Relaxed structures from a DFT study of Si on Y's site next to interstitial H in Y2O3 (Ia-3)

They can include metastable forms and reference structures, such as a clean host or a free molecule. Learned potentials proposed many of the starting structures, and made any amorphous part.

A periodic cell (HO96SiY63), relaxed in r2SCAN:
161
Lattice="0 -10.6089 -10.6089 10.6089 0 10.6089 -10.6089 -10.6089 0" pbc="T T T"
O -1.603 -11.878 -9.458
O -4.125 -14.367 -9.349
O -6.5 -17.096 -9.024
Y -2.655 -13.246 -7.961
Y -0.342 -10.599 -7.959
Y -7.943 -18.562 -7.935
Y -4.989 -15.895 -7.895
O -6.582 -14.724 -6.914
O -4.026 -11.751 -6.926
O 1.274 -9.444 -6.908
O -6.477 -19.633 -6.561
O -1.156 -12.208 -6.584
O -8.996 -17.179 -6.46
O -3.655 -14.579 -6.46
O -1.605 -9.326 -6.469
O -4.43 -17.241 -6.362
Y 0.005 -7.952 -5.651
Y -5.297 -13.245 -5.649
Y -2.753 -16.292 -5.306
Y -7.941 -15.572 -5.297
Y -2.648 -10.948 -5.313
Y 2.637 -10.279 -5.29
Y -0.018 -13.264 -4.957
Y -5.335 -18.571 -4.941
O -1.634 -14.652 -4.163
O -3.683 -9.33 -4.162
O -3.721 -19.961 -4.132
O -1.184 -17.498 -4.109
O -6.947 -17.194 -4.1
O 1.588 -11.891 -4.126
O -6.453 -14.304 -4.028
O -4.147 -12.205 -4.042
O 1.137 -9.007 -4.014
O -1.151 -6.907 -4.035
O -9.329 -14.762 -3.685
O 1.258 -14.755 -3.698
O -1.284 -11.761 -3.688
O 3.992 -9.479 -3.66
O -4.02 -17.077 -3.617
Y -2.649 -18.586 -2.666
Y -0.36 -15.916 -2.671
Y -7.952 -13.256 -2.657
Y -2.664 -13.273 -2.669
Y -4.96 -10.601 -2.668
Y -2.648 -7.959 -2.667
Y -0.348 -5.305 -2.659
Y -5.658 -15.918 -2.637
Y 2.642 -13.271 -2.642
Y 0.333 -10.613 -2.631
Y 5.634 -10.623 -2.637
Y 2.639 -7.973 -2.635
O -1.266 -20.062 -1.613
O 1.282 -17.072 -1.616
O -4.041 -14.743 -1.601
O -6.581 -11.757 -1.609
O 4.021 -11.787 -1.588
O 1.245 -6.478 -1.585
O -1.26 -9.428 -1.546
O -1.159 -14.297 -1.282
O -9.459 -12.228 -1.28
O 1.157 -12.215 -1.258
O -4.149 -8.959 -1.334
O 6.468 -9.005 -1.274
O 4.13 -6.917 -1.261
O -1.6 -17.191 -1.179
O 3.698 -14.655 -1.158
O -6.924 -14.633 -1.15
O -3.695 -11.886 -1.189
O -1.623 -6.574 -1.162
O -1.174 -3.719 -1.245
O 6.905 -11.898 -1.137
O 1.583 -9.332 -1.12
Y 0.011 -18.564 -0.349
Y 5.3 -13.282 -0.333
Y -5.312 -13.245 -0.34
Y -0.01 -7.92 -0.344
Y 2.67 -16.273 0.003
Y -2.651 -15.564 -0.011
Y -7.972 -10.962 0.005
Y 2.649 -10.956 0.018
Y -2.714 -10.293 -0.018
Y 7.961 -10.262 -0.005
Y 2.658 -5.652 0.001
Y -2.616 -4.96 0.01
Y 5.313 -7.954 0.342
Y -0.001 -2.645 0.348
Y -0.003 -13.242 0.36
Y -5.303 -8.057 0.379
O 1.616 -14.631 1.159
O -1.585 -11.804 1.184
O -6.992 -9.323 1.164
O 3.705 -9.329 1.156
O 6.919 -6.572 1.153
O 1.584 -4.058 1.174
O 1.179 -17.512 1.278
O -4.149 -14.3 1.266
O -6.509 -12.25 1.282
O 4.151 -12.225 1.284
O -4.248 -9.734 1.328
O 9.456 -8.994 1.269
O 1.162 -6.926 1.27
O -3.375 -6.763 1.399
O -1.399 -8.679 1.46
O -1.278 -14.734 1.6
O 1.261 -11.75 1.635
O 6.586 -9.444 1.604
O 4.035 -6.454 1.603
O -1.27 -4.142 1.623
O 1.261 -1.174 1.613
Si -2.386 -7.689 2.386
Y -2.674 -13.247 2.649
Y 4.965 -10.6 2.648
Y 7.963 -7.95 2.646
Y 0.344 -5.314 2.616
Y 5.651 -5.299 2.648
Y 0.348 -15.902 2.651
Y 2.639 -13.244 2.664
Y -5.668 -10.639 2.658
Y 2.667 -7.951 2.655
Y 2.635 -2.665 2.669
Y -0.38 -10.606 2.753
H -3.225 -8.529 3.224
O -1.46 -6.703 3.375
O -4.048 -11.781 3.721
O 1.334 -9.453 3.655
O 9.34 -6.457 3.69
O 4.014 -4.167 3.703
O 1.169 -14.312 4.041
O -1.164 -12.296 4.019
O 4.162 -8.987 4.026
O 6.469 -6.909 4.022
O 1.12 -3.72 4.028
O 3.708 -11.871 4.147
O 1.546 -6.564 4.124
O 6.908 -4.029 4.14
O 3.659 -1.312 4.175
O -1.328 -9.551 4.43
Y 0.018 -8.018 4.989
Y 5.29 -2.667 4.975
Y -2.659 -10.972 5.335
Y 2.669 -10.264 5.297
Y 7.959 -5.645 5.296
Y 2.63 -4.971 5.309
Y 5.313 -7.952 5.644
Y -0.005 -13.276 5.658
O 1.609 -11.885 6.453
O 3.688 -6.588 6.457
O 8.996 -4.043 6.479
O 1.189 -8.998 6.582
O 4.126 -3.715 6.587
O 6.434 -1.644 6.617
O -1.282 -11.813 6.947
O 4.041 -9.451 6.901
O 6.584 -6.46 6.904
Y 0.34 -10.616 7.941
Y 2.669 -7.968 7.97
Y 4.957 -5.322 7.96
Y 7.94 -2.669 7.97
O 6.581 -4.184 9.025
O 4.163 -6.938 9.348
O 1.601 -9.345 9.44
